Relaxed surfaces of ThRb2Ti2O7 (I4/mmm)

Miller indices refer to the conventional cell with roughly a = 3.9 Å, c = 22.3 Å. A slab's termination, or an adsorbate's site, needn't be the most stable one. Unless it was free, the lattice is the bulk crystal's, which may come from another functional.

A (001) slab (7 O, 2 Rb, 1 Th and 2 Ti atoms), relaxed in r2SCAN:
12
Lattice="3.8862 0 0 0 3.8862 0 0 0 24.5524" pbc="T T F"
Rb 0 0 7.95
O 1.943 1.943 8.417
Ti 1.943 1.943 10.173
O 1.943 0 10.572
O 0 1.943 10.572
Th 0 0 12.276
O 1.943 1.943 12.276
O 1.943 0 13.98
O 0 1.943 13.98
Ti 1.943 1.943 14.38
O 1.943 1.943 16.135
Rb 0 0 16.602
